Relaxed structures from a DFT study of an N vacancy near the interface of Si3N4 on the polar faces of GaN

They can include metastable forms and reference structures, such as a clean host or a free molecule. Learned potentials proposed many of the starting structures, and made any amorphous part.

A periodic cell (Ga75H21N145Si50, charge -1), relaxed in r2SCAN:
291
Lattice="11.4786 0 0 -0.4415 11.4701 0 -0.2932 -0.2245 23.9293" pbc="T T T"
H 7.178 10.332 0.021
N 10.193 1.233 0.402
N 0.056 6.671 0.518
N 9.228 4.555 0.581
N 0.778 3.577 0.832
N 6.146 4.976 0.765
N 2.174 8.881 0.837
N 10.542 9.66 0.781
N 4.324 11.112 0.793
N 1.682 0.468 0.89
N 7.132 2 0.941
N 3.887 2.719 0.855
N 3.064 5.776 0.872
N 8.305 7.401 0.908
N 5.263 8.08 0.903
N 7.408 10.416 1.001
Ga 10.14 7.862 1.336
Ga 9.221 11.003 1.296
Ga 0.361 1.698 1.392
Ga 8.877 2.684 1.366
Ga 10.97 4.905 1.395
Ga 7.863 5.597 1.425
Ga 4.762 6.253 1.422
Ga 1.796 7.043 1.364
Ga 0.838 10.205 1.397
Ga 6.565 0.302 1.507
Ga 3.379 0.915 1.48
Ga 5.761 3.165 1.475
Ga 2.599 4.079 1.474
Ga 3.924 9.353 1.502
Ga 6.997 8.632 1.563
N 11.009 4.855 3.314
N 7.88 5.512 3.345
N 1.695 7.081 3.349
N 10.1 7.843 3.3
N 9.176 10.919 3.28
N 6.474 0.121 3.435
N 3.429 0.935 3.431
N 0.199 1.729 3.372
N 5.733 3.178 3.432
N 2.579 3.961 3.414
N 4.818 6.271 3.391
N 3.889 9.333 3.419
N 0.793 10.118 3.369
N 6.993 8.567 3.465
Ga 9.22 4.098 3.735
Ga 1.6 0.463 3.99
Ga 3.933 2.704 4.046
Ga 0.778 3.482 3.983
Ga 6.123 4.978 4.021
Ga 3.015 5.778 3.978
Ga -0.058 6.598 4.008
Ga 8.356 7.288 4.002
Ga 2.1 8.851 4.021
Ga 10.501 9.654 3.966
Ga 7.428 10.386 4.014
Ga 9.809 1.264 4.059
Ga 7.156 1.855 4.095
Ga 5.217 8.049 4.054
Ga 4.296 11.128 4.075
N 9.196 4.2 5.825
N 0.795 3.483 5.947
N 3.007 5.781 5.947
N 8.333 7.304 5.947
N 10.505 9.624 5.934
N 1.665 0.437 5.968
N 10.08 1.184 6.036
N 3.878 2.72 5.997
N 6.101 5 5.966
N -0.084 6.556 5.957
N 5.208 8.067 5.992
N 2.105 8.851 5.973
N 7.432 10.377 5.974
N 4.31 11.125 6.021
N 6.945 1.937 6.065
Ga 10.936 4.747 6.536
Ga 7.894 5.491 6.512
Ga 6.526 0.155 6.64
Ga 3.421 0.942 6.627
Ga 0.358 1.709 6.628
Ga 8.734 2.46 6.593
Ga 5.641 3.22 6.62
Ga 2.551 4.001 6.593
Ga 4.775 6.269 6.591
Ga 1.692 7.057 6.585
Ga 10.088 7.851 6.587
Ga 6.992 8.583 6.569
Ga 3.87 9.337 6.614
Ga 0.785 10.132 6.614
Ga 9.194 10.878 6.628
N 10.97 4.766 8.513
N 7.875 5.533 8.471
N 4.777 6.266 8.544
N 1.704 7.065 8.531
N 10.097 7.882 8.543
N 6.984 8.596 8.519
N 6.527 0.154 8.6
N 3.429 0.946 8.589
N 0.379 1.709 8.612
N 8.743 2.479 8.559
N 5.641 3.222 8.575
N 2.559 4 8.559
N 3.875 9.331 8.557
N 0.801 10.13 8.594
N 9.197 10.879 8.592
Ga 9.193 4.279 9.122
Ga 6.123 5.001 9.148
Ga -0.07 6.571 9.117
Ga 8.324 7.321 9.101
Ga 5.221 8.059 9.134
Ga 10.072 1.207 9.191
Ga 6.975 1.956 9.184
Ga 3.875 2.732 9.223
Ga 0.813 3.499 9.23
Ga 3.002 5.779 9.191
Ga 2.116 8.836 9.216
Ga 7.43 10.363 9.198
Ga 4.295 11.116 9.186
Ga 1.691 0.424 9.288
Ga 10.533 9.654 9.28
N -0.067 6.618 11.044
N 8.337 7.357 11.023
N 10.055 1.227 11.139
N 9.19 4.329 11.051
N 6.136 4.974 11.106
N 2.999 5.787 11.14
N 5.238 8.032 11.073
N 4.262 11.076 11.125
N 6.983 1.944 11.161
N 3.882 2.741 11.181
N 0.818 3.517 11.237
N 2.135 8.817 11.176
N 7.422 10.374 11.167
N 1.708 0.414 11.278
N 10.548 9.725 11.317
Ga 10.952 4.855 11.645
Ga 6.467 0.138 11.711
Ga 8.764 2.551 11.691
Ga 7.864 5.609 11.712
Ga 4.79 6.238 11.698
Ga 10.084 7.879 11.717
Ga 6.992 8.567 11.695
Ga 3.922 9.264 11.745
Ga 5.659 3.206 11.764
Ga 1.667 7.035 11.805
Ga 3.481 0.95 11.872
Ga 0.339 1.702 11.851
Ga 2.593 4.041 11.92
Ga 9.122 10.983 11.862
Ga 0.92 10.088 12.005
H 0.196 1.527 13.392
N 6.1 -0.018 13.546
H 3.782 1.118 13.455
N 8.943 2.946 13.545
N 10.792 5.195 13.58
N 8.079 5.769 13.63
N 5.011 6.095 13.596
N 9.994 7.811 13.618
N 6.983 8.272 13.587
N 1.401 7.12 13.732
N 4.059 8.67 13.739
N 2.951 4.269 13.794
N 9.025 -0.012 13.932
N 5.577 3.128 13.859
H -0.014 4.532 13.996
N 1.571 9.807 13.953
H 6.55 3.375 14.076
Si 9.149 4.567 14.075
Si 8.4 7.413 14.142
H 4.264 9.61 14.114
Si 5.497 7.602 14.189
Si 4.558 4.641 14.348
Si -0.219 6.832 14.254
H 0.45 2.662 14.442
Si 2.384 8.328 14.475
H 9.325 10.962 14.479
Si 5.589 1.319 14.562
Si 6.96 11.17 14.612
Si 8.834 1.709 14.704
N 0.555 3.397 15.148
Si 0.906 10.6 15.241
N 7.253 1.369 15.268
Si 2.179 3.902 15.263
N 1.532 0.808 15.492
N 9.204 4.327 15.744
N 10.681 10.649 15.663
N 3.372 2.736 15.844
N 8.473 7.859 15.848
N 4.658 0.453 15.901
N 10.099 1.836 15.899
N 5.699 7.646 15.9
N 6.594 10.171 15.922
N -0.381 6.791 16.003
N 4.716 4.83 16.079
Si 10.616 3.46 16.167
N 2.808 8.04 16.164
Si -0.094 0.81 16.266
Si 3.026 1.174 16.277
H 9.05 5.121 16.352
N 1.962 5.255 16.389
Si 7.043 8.586 16.437
Si 9.815 7.591 16.886
Si 4.38 7.926 16.894
N 1.301 10.035 16.885
Si 5.279 10.863 16.914
H 6.427 2.056 17.05
Si 4.545 3.34 16.973
Si 0.51 5.756 17.142
Si 3.456 5.392 17.196
Si -0.353 10.208 17.285
N 4.256 9.576 17.521
N 11.083 4.215 17.601
Si 2.519 9.171 17.596
N 5.703 2.36 17.708
H 6.827 6.055 17.829
N 2.599 1.351 17.924
N 10.312 8.927 17.92
N -0.132 0.325 17.988
N 9.413 6.441 18.078
N 4.073 6.697 18.093
N 7.096 8.773 18.147
N 6.86 0.123 18.164
N 3.504 4 18.19
H 2.055 0.611 18.34
H 8.753 2.148 18.646
N 0.623 6.759 18.57
Si 7.943 6.002 18.788
Si 2.684 2.73 18.935
Si 7.383 10.368 18.875
Si 10.075 3.895 19.042
Si 5.92 1.279 19.145
N 9.658 2.215 19.104
N 8.368 4.434 19.322
N 2.124 8.858 19.328
Si 10.38 0.698 19.413
Si 10.586 6.524 19.36
N 8.992 10.685 19.487
Si 10.127 9.314 19.625
Si 6.516 8.134 19.717
Si 4.29 6.281 19.819
N 4.991 -0.062 19.95
Si 1.622 7.276 19.93
N 1.315 3.034 19.962
N 3.834 2.3 20.111
N 10.949 4.986 20.057
N 5.436 4.907 20.151
N 7.518 6.873 20.237
N 2.579 5.866 20.261
N 9.919 7.791 20.29
N 4.908 7.928 20.266
N 6.654 9.763 20.314
N 6.415 2.481 20.354
Si 7.126 4.046 20.422
N 2.162 0.327 20.513
Si 1.139 4.66 20.61
N -0.012 9.906 20.577
Si 1.736 10.072 20.581
Si 3.795 0.745 20.803
Si 4.91 3.374 20.751
Si 4.796 9.745 20.807
N 11.007 0.945 21.118
Si 1.146 1.607 21.058
H -0.371 10.724 21.088
N 0.727 7.384 21.538
Si 8.723 7.397 21.451
H 0.179 8.244 21.495
N 3.154 9.885 21.678
Si 7.282 10.114 21.914
N 8.374 0.304 22.129
N 7.382 4.321 22.145
N 0.79 4.844 22.315
N 9.583 6.065 22.304
N 8.235 8.77 22.299
N 4.54 3.638 22.409
N 5.547 10.155 22.403
H 7.581 0.841 22.498
N 4.106 0.947 22.477
Si 9.82 1.272 22.511
N 1.703 2.313 22.537
N 10.148 3.052 22.494
H 5.511 6.118 22.57
Si -0.139 6.262 22.639
Si 9.002 4.444 22.779
Si 5.809 4.72 22.948
Si 0.397 3.362 23.042
Si 4.072 10.836 22.974
Si 3.456 2.411 23.064
H 1.933 8.657 23.744
H 10.186 9.422 23.688
H 7.959 7.338 23.827
H 5.004 7.903 23.812

A periodic cell (Ga75H21N145Si50, charge -1), relaxed in r2SCAN:
291
Lattice="11.4786 0 0 -0.4415 11.4701 0 -0.2932 -0.2245 23.9293" pbc="T T T"
H 7.138 10.341 0.028
N 10.314 1.079 0.26
N 0.039 6.596 0.557
N 9.191 4.384 0.689
N 1.751 0.399 0.835
N 0.77 3.549 0.831
N 6.132 4.984 0.774
N 2.194 8.837 0.848
N 10.574 9.583 0.779
N 4.354 11.103 0.805
N 7.1 2.015 0.942
N 3.865 2.71 0.853
N 3.062 5.765 0.872
N 8.307 7.34 0.938
N 5.273 8.078 0.904
N 7.415 10.409 0.999
Ga 9.255 10.936 1.249
Ga 0.439 1.639 1.307
Ga 8.94 2.349 1.351
Ga 4.751 6.264 1.426
Ga 1.781 7.01 1.378
Ga 10.143 7.806 1.358
Ga 0.862 10.165 1.388
Ga 6.583 0.316 1.52
Ga 3.409 0.897 1.482
Ga 5.727 3.183 1.457
Ga 2.584 4.074 1.474
Ga 10.923 4.816 1.455
Ga 7.859 5.532 1.472
Ga 3.936 9.349 1.509
Ga 7.012 8.618 1.562
N 0.397 1.724 3.3
N 10.091 7.836 3.319
N 9.217 10.912 3.251
N 3.477 0.953 3.428
N 5.582 3.304 3.399
N 2.524 4.012 3.416
N 10.843 4.761 3.378
N 7.828 5.567 3.389
N 4.777 6.347 3.397
N 1.649 7.073 3.363
N 3.908 9.394 3.428
N 0.812 10.114 3.361
N 6.574 0.297 3.467
N 6.99 8.637 3.469
Ga 10.006 1.339 3.674
Ga 1.675 0.441 3.988
Ga 3.858 2.747 4.045
Ga 0.75 3.496 3.99
Ga 6.059 5.06 4.035
Ga 2.994 5.808 3.99
Ga -0.11 6.551 4.021
Ga 8.334 7.338 4.018
Ga 2.109 8.855 4.021
Ga 10.521 9.65 3.965
Ga 7.461 10.461 4.008
Ga 7.058 2.176 4.068
Ga 8.993 4.117 4.062
Ga 5.22 8.105 4.065
Ga 4.37 11.197 4.078
N 10.042 1.26 5.842
N 10.508 9.657 5.931
N 1.663 0.46 5.963
N 6.947 1.997 6.039
N 3.866 2.753 5.999
N 0.779 3.519 5.953
N 9.183 4.299 6.015
N 6.084 5.048 5.983
N 2.997 5.81 5.959
N -0.091 6.586 5.971
N 8.318 7.355 5.965
N 5.209 8.107 6.002
N 2.111 8.877 5.973
N 7.432 10.426 5.965
N 4.318 11.166 6.02
Ga 6.533 0.212 6.62
Ga 3.417 0.974 6.628
Ga 0.32 1.733 6.569
Ga 8.738 2.493 6.59
Ga 5.628 3.264 6.629
Ga 2.539 4.028 6.604
Ga 10.951 4.794 6.597
Ga 7.852 5.571 6.588
Ga 4.756 6.314 6.608
Ga 1.685 7.09 6.591
Ga 10.079 7.889 6.596
Ga 6.989 8.64 6.578
Ga 3.872 9.378 6.614
Ga 0.787 10.156 6.612
Ga 9.2 10.958 6.556
N 7.853 5.579 8.527
N 1.697 7.095 8.539
N 6.98 8.635 8.527
N 9.2 10.924 8.545
N 6.525 0.193 8.586
N 3.425 0.973 8.588
N 0.363 1.731 8.574
N 8.742 2.498 8.557
N 5.637 3.253 8.58
N 2.553 4.026 8.568
N 10.976 4.798 8.558
N 4.765 6.3 8.559
N 10.09 7.911 8.552
N 3.872 9.363 8.558
N 0.8 10.153 8.591
Ga 9.185 4.306 9.125
Ga -0.073 6.607 9.139
Ga 8.317 7.364 9.127
Ga 5.218 8.093 9.143
Ga 10.07 1.233 9.191
Ga 6.973 1.985 9.186
Ga 3.87 2.757 9.228
Ga 0.809 3.512 9.234
Ga 6.104 5.031 9.174
Ga 2.991 5.806 9.201
Ga 2.115 8.864 9.22
Ga 7.435 10.406 9.181
Ga 4.297 11.146 9.183
Ga 1.68 0.452 9.271
Ga 10.524 9.691 9.265
N 8.335 7.382 11.045
N 10.053 1.245 11.137
N 9.184 4.345 11.056
N 6.127 4.992 11.125
N -0.071 6.64 11.062
N 5.236 8.053 11.083
N 4.263 11.097 11.122
N 6.979 1.964 11.163
N 3.879 2.76 11.184
N 0.815 3.528 11.242
N 2.992 5.806 11.151
N 2.135 8.835 11.181
N 7.423 10.398 11.156
N 1.703 0.433 11.265
N 10.543 9.747 11.312
Ga 10.948 4.87 11.647
Ga 6.467 0.157 11.712
Ga 8.761 2.567 11.693
Ga 7.861 5.627 11.72
Ga 4.783 6.258 11.71
Ga 10.083 7.903 11.732
Ga 6.99 8.593 11.705
Ga 5.655 3.22 11.775
Ga 1.663 7.055 11.816
Ga 3.92 9.286 11.753
Ga 3.475 0.966 11.868
Ga 0.338 1.714 11.854
Ga 2.59 4.056 11.927
Ga 9.119 11.002 11.863
Ga 0.918 10.107 12
H 0.196 1.522 13.393
N 6.102 -0.013 13.548
H 3.761 1.117 13.45
N 8.941 2.948 13.549
N 10.79 5.197 13.585
N 8.079 5.774 13.639
N 5.007 6.103 13.607
N 9.997 7.818 13.632
N 6.984 8.281 13.597
N 1.401 7.12 13.743
N 4.059 8.676 13.747
N 2.952 4.271 13.802
N 9.024 -0.013 13.932
N 5.578 3.129 13.868
H -0.015 4.533 13.998
N 1.575 9.807 13.954
H 6.551 3.376 14.082
Si 9.148 4.568 14.082
H 4.261 9.615 14.127
Si 8.401 7.417 14.151
Si 5.496 7.608 14.198
Si -0.219 6.832 14.265
H 0.452 2.659 14.446
Si 4.558 4.645 14.356
Si 2.386 8.327 14.483
H 9.325 10.959 14.476
Si 5.597 1.32 14.573
Si 6.96 11.165 14.617
Si 8.835 1.707 14.705
N 0.556 3.394 15.151
Si 0.905 10.589 15.246
N 7.257 1.365 15.276
Si 2.18 3.898 15.27
N 1.53 0.797 15.496
N 9.205 4.319 15.749
N 10.68 10.633 15.663
N 3.373 2.73 15.849
N 4.66 0.448 15.905
N 10.102 1.827 15.897
N 5.697 7.641 15.908
N 8.473 7.851 15.859
N 6.594 10.165 15.928
N -0.383 6.779 16.015
N 4.717 4.824 16.086
Si 10.617 3.451 16.171
N 2.808 8.03 16.172
Si -0.096 0.794 16.265
Si 3.026 1.167 16.277
H 9.05 5.109 16.362
N 1.961 5.245 16.402
Si 7.043 8.579 16.446
Si 9.811 7.574 16.9
Si 4.38 7.918 16.905
N 1.297 10.019 16.891
Si 5.277 10.856 16.923
Si 4.549 3.332 16.979
H 6.434 2.049 17.066
Si 3.457 5.383 17.205
Si 0.507 5.743 17.155
Si -0.358 10.189 17.288
N 4.252 9.568 17.53
N 11.079 4.201 17.609
Si 2.515 9.157 17.606
N 5.707 2.352 17.719
H 6.821 6.037 17.845
N 2.601 1.341 17.925
N 10.317 8.904 17.934
N -0.133 0.31 17.981
N 9.405 6.424 18.091
N 4.074 6.687 18.104
N 6.858 0.11 18.175
N 3.511 3.991 18.197
N 7.09 8.756 18.156
H 2.063 0.598 18.344
H 8.743 2.134 18.617
N 0.615 6.738 18.59
Si 7.936 5.982 18.803
Si 2.694 2.718 18.937
Si 7.38 10.35 18.884
Si 10.066 3.876 19.049
N 9.643 2.196 19.085
Si 5.917 1.267 19.158
N 8.363 4.417 19.341
N 2.119 8.838 19.341
Si 10.374 0.681 19.39
Si 10.578 6.499 19.377
N 8.995 10.662 19.475
Si 10.123 9.287 19.641
Si 6.514 8.114 19.727
Si 4.288 6.265 19.831
N 4.995 -0.082 19.961
N 1.327 3.023 19.962
Si 1.613 7.257 19.951
N 3.846 2.277 20.108
N 10.941 4.961 20.071
N 5.437 4.888 20.166
N 2.577 5.851 20.274
N 7.511 6.852 20.254
N 9.911 7.762 20.316
N 4.905 7.91 20.278
N 6.654 9.74 20.322
N 6.419 2.46 20.378
Si 7.128 4.029 20.449
N 2.165 0.308 20.508
Si 1.136 4.642 20.618
N -0.014 9.881 20.593
Si 1.732 10.053 20.592
Si 3.795 0.723 20.808
Si 4.909 3.355 20.764
Si 4.795 9.725 20.816
Si 1.148 1.59 21.041
N 11.013 0.935 21.068
H -0.373 10.708 21.09
Si 8.712 7.363 21.481
H 0.169 8.214 21.53
N 0.711 7.352 21.569
N 3.153 9.87 21.688
Si 7.279 10.092 21.923
N 8.369 0.284 22.065
H 7.554 0.888 22.204
N 7.369 4.292 22.182
N 0.784 4.814 22.322
N 8.228 8.746 22.32
N 4.523 3.625 22.417
N 9.556 6.01 22.364
N 5.545 10.137 22.41
N 4.101 0.933 22.482
Si 9.842 1.212 22.454
N 1.684 2.284 22.534
N 10.132 3.012 22.501
H 5.498 6.105 22.565
Si -0.157 6.216 22.668
Si 8.977 4.364 22.855
Si 0.379 3.334 23.041
Si 5.793 4.712 22.96
Si 4.076 10.825 22.984
Si 3.438 2.394 23.064
H 10.228 9.346 23.687
H 5.013 7.908 23.814
H 1.96 8.608 23.755
H 7.962 7.258 23.856

A periodic cell (Ga75H21N145Si50, net moment 1 μB), relaxed in r2SCAN:
291
Lattice="11.4786 0 0 -0.4415 11.4701 0 -0.2932 -0.2245 23.9293" pbc="T T T"
H 7.177 10.324 0.026
N 10.243 1.149 0.313
N 0.035 6.619 0.55
N 9.195 4.42 0.652
N 3.859 2.714 0.849
N 0.764 3.56 0.831
N 6.133 4.981 0.769
N 2.174 8.854 0.84
N 10.545 9.619 0.789
N 4.329 11.103 0.796
N 1.708 0.427 0.858
N 7.066 1.997 0.919
N 3.057 5.773 0.872
N 8.302 7.344 0.934
N 5.264 8.08 0.898
N 7.411 10.406 1.007
Ga 8.873 2.455 1.167
Ga 0.403 1.668 1.335
Ga 10.135 7.828 1.35
Ga 9.233 10.969 1.281
Ga 5.712 3.185 1.442
Ga 10.939 4.853 1.427
Ga 4.751 6.263 1.418
Ga 1.78 7.024 1.37
Ga 0.843 10.179 1.388
Ga 6.555 0.29 1.491
Ga 3.387 0.903 1.47
Ga 2.583 4.08 1.466
Ga 7.854 5.539 1.459
Ga 3.922 9.346 1.499
Ga 7.002 8.612 1.556
N 0.324 1.742 3.324
N 10.087 7.851 3.314
N 9.191 10.977 3.278
N 6.537 0.232 3.441
N 3.457 0.949 3.421
N 5.634 3.263 3.397
N 2.549 4.001 3.41
N 10.901 4.795 3.353
N 7.867 5.502 3.383
N 4.801 6.319 3.39
N 1.664 7.078 3.356
N 3.9 9.371 3.419
N 0.797 10.121 3.363
N 6.997 8.606 3.464
Ga 10.008 1.321 3.93
Ga 1.653 0.45 3.989
Ga 3.875 2.733 4.046
Ga 0.777 3.506 3.995
Ga 9.134 4.141 4.02
Ga 6.083 5.032 4.035
Ga 3.007 5.805 3.987
Ga -0.089 6.582 4.019
Ga 8.343 7.311 4.017
Ga 2.102 8.857 4.022
Ga 10.508 9.665 3.972
Ga 7.445 10.43 4.014
Ga 7.01 2.039 4.059
Ga 5.218 8.086 4.061
Ga 4.332 11.167 4.074
N 10.059 1.236 5.932
N 10.505 9.65 5.931
N 1.663 0.457 5.962
N 6.964 1.98 6.015
N 3.877 2.743 5.993
N 0.788 3.51 5.952
N 9.193 4.268 5.972
N 6.094 5.031 5.976
N 3.003 5.803 5.951
N -0.088 6.578 5.965
N 8.324 7.336 5.957
N 5.21 8.095 5.995
N 2.109 8.873 5.97
N 7.433 10.411 5.965
N 4.319 11.156 6.013
Ga 6.533 0.192 6.628
Ga 3.421 0.964 6.632
Ga 0.35 1.732 6.614
Ga 8.738 2.487 6.617
Ga 5.637 3.252 6.627
Ga 2.551 4.024 6.607
Ga 10.961 4.786 6.598
Ga 7.863 5.551 6.578
Ga 4.764 6.301 6.607
Ga 1.691 7.083 6.594
Ga 10.083 7.878 6.599
Ga 6.989 8.62 6.58
Ga 3.873 9.366 6.617
Ga 0.788 10.15 6.619
Ga 9.196 10.921 6.601
N 7.862 5.564 8.513
N 1.701 7.086 8.536
N 10.094 7.903 8.549
N 6.984 8.624 8.523
N 6.529 0.186 8.583
N 3.428 0.965 8.586
N 0.37 1.726 8.593
N 8.743 2.493 8.563
N 5.644 3.24 8.571
N 2.559 4.018 8.565
N 10.977 4.789 8.55
N 4.772 6.288 8.553
N 3.876 9.354 8.556
N 0.801 10.146 8.591
N 9.2 10.911 8.566
Ga 9.19 4.3 9.137
Ga -0.069 6.6 9.141
Ga 8.321 7.353 9.127
Ga 5.22 8.082 9.146
Ga 10.073 1.224 9.205
Ga 6.974 1.975 9.2
Ga 3.875 2.749 9.231
Ga 0.816 3.511 9.247
Ga 6.112 5.02 9.172
Ga 2.997 5.799 9.204
Ga 2.118 8.856 9.224
Ga 7.433 10.393 9.195
Ga 4.298 11.137 9.188
Ga 1.688 0.441 9.286
Ga 10.53 9.679 9.282
N 8.337 7.375 11.041
N 10.054 1.24 11.143
N 9.188 4.34 11.06
N 6.131 4.984 11.12
N 2.996 5.8 11.149
N -0.068 6.633 11.06
N 5.238 8.046 11.081
N 4.264 11.091 11.123
N 6.982 1.958 11.166
N 3.883 2.753 11.183
N 0.818 3.524 11.245
N 2.137 8.829 11.18
N 7.422 10.392 11.162
N 1.705 0.426 11.268
N 10.545 9.74 11.316
Ga 6.466 0.152 11.719
Ga 8.764 2.563 11.701
Ga 10.952 4.866 11.656
Ga 7.862 5.622 11.724
Ga 4.787 6.252 11.711
Ga 10.085 7.896 11.734
Ga 6.991 8.585 11.707
Ga 5.657 3.215 11.781
Ga 1.667 7.049 11.818
Ga 3.922 9.279 11.756
Ga 3.476 0.96 11.875
Ga 0.341 1.709 11.86
Ga 2.594 4.051 11.931
Ga 9.119 10.997 11.874
Ga 0.921 10.1 12.009
H 0.199 1.52 13.397
H 3.747 1.111 13.452
N 6.103 -0.01 13.552
N 8.943 2.948 13.553
N 10.792 5.196 13.588
N 8.08 5.773 13.639
N 5.011 6.1 13.605
N 9.998 7.816 13.631
N 6.985 8.279 13.596
N 1.403 7.12 13.742
N 4.061 8.675 13.745
N 2.954 4.271 13.802
N 9.028 -0.014 13.933
N 5.581 3.128 13.869
H -0.014 4.532 14.004
N 1.575 9.807 13.953
H 6.554 3.378 14.084
Si 9.149 4.569 14.086
H 4.263 9.614 14.126
Si 8.402 7.416 14.152
Si 5.498 7.606 14.198
Si -0.217 6.832 14.266
H 0.452 2.66 14.45
Si 4.56 4.644 14.358
Si 2.387 8.327 14.482
H 9.328 10.959 14.48
Si 5.605 1.323 14.581
Si 6.963 11.165 14.619
Si 8.839 1.708 14.71
N 0.557 3.395 15.154
Si 0.907 10.594 15.244
N 7.261 1.365 15.281
Si 2.181 3.9 15.271
N 1.533 0.801 15.496
N 10.681 10.639 15.663
N 9.205 4.321 15.753
N 4.663 0.452 15.907
N 10.104 1.83 15.902
N 3.376 2.733 15.851
N 5.698 7.641 15.908
N 8.474 7.853 15.858
N 6.595 10.165 15.929
N -0.381 6.782 16.015
N 4.719 4.827 16.088
Si 10.618 3.454 16.173
N 2.809 8.033 16.171
Si -0.092 0.8 16.265
Si 3.029 1.17 16.278
H 9.049 5.112 16.364
N 1.962 5.248 16.401
Si 7.043 8.58 16.444
Si 9.813 7.579 16.896
Si 4.381 7.921 16.903
N 1.299 10.025 16.889
Si 5.278 10.857 16.92
Si 4.55 3.336 16.981
H 6.435 2.054 17.066
Si 3.458 5.387 17.204
Si 0.509 5.747 17.153
Si -0.355 10.193 17.285
N 4.254 9.571 17.531
N 11.081 4.205 17.612
Si 2.517 9.162 17.602
N 5.709 2.357 17.721
H 6.817 6.045 17.847
N 2.602 1.345 17.927
N 10.318 8.91 17.931
N -0.13 0.314 17.984
N 9.405 6.431 18.09
N 4.073 6.691 18.104
N 6.861 0.112 18.173
N 3.511 3.996 18.2
N 7.092 8.758 18.155
H 2.057 0.604 18.341
H 8.752 2.138 18.614
N 0.616 6.742 18.59
Si 7.936 5.991 18.8
Si 2.687 2.724 18.934
Si 7.382 10.353 18.879
Si 10.067 3.882 19.047
N 9.645 2.201 19.097
Si 5.923 1.268 19.152
N 8.362 4.423 19.337
N 2.12 8.845 19.338
Si 10.374 0.683 19.39
Si 10.577 6.507 19.373
N 8.994 10.666 19.478
Si 10.125 9.295 19.634
Si 6.511 8.12 19.722
Si 4.285 6.271 19.827
Si 1.615 7.264 19.944
N 4.994 -0.073 19.96
N 1.318 3.028 19.962
N 3.83 2.289 20.118
N 10.937 4.97 20.074
N 5.436 4.894 20.169
N 2.575 5.856 20.275
N 7.511 6.86 20.255
N 9.913 7.772 20.312
N 4.904 7.916 20.277
N 6.651 9.747 20.319
N 6.414 2.464 20.377
Si 7.121 4.035 20.435
N 2.162 0.314 20.51
Si 1.135 4.65 20.612
N -0.015 9.887 20.592
Si 1.731 10.059 20.586
Si 3.792 0.732 20.803
Si 4.905 3.361 20.76
Si 4.793 9.729 20.81
Si 1.148 1.597 21.041
N 11.01 0.939 21.085
H -0.374 10.707 21.096
Si 8.711 7.382 21.471
H 0.171 8.228 21.524
N 0.714 7.365 21.566
N 3.151 9.873 21.686
Si 7.275 10.1 21.916
N 8.368 0.296 22.068
H 7.547 0.902 22.161
N 7.369 4.301 22.171
N 0.782 4.825 22.322
N 8.23 8.76 22.323
Si 9.83 1.237 22.44
N 4.526 3.631 22.418
N 9.559 6.032 22.354
N 5.544 10.143 22.41
N 4.097 0.937 22.481
N 1.684 2.293 22.536
N 10.128 3.027 22.497
H 5.5 6.118 22.57
Si -0.153 6.234 22.654
Si 8.982 4.399 22.815
Si 5.794 4.72 22.947
Si 0.383 3.345 23.036
Si 4.068 10.825 22.971
Si 3.438 2.401 23.055
H 1.938 8.626 23.747
H 10.181 9.382 23.697
H 5.005 7.909 23.807
H 7.956 7.257 23.851
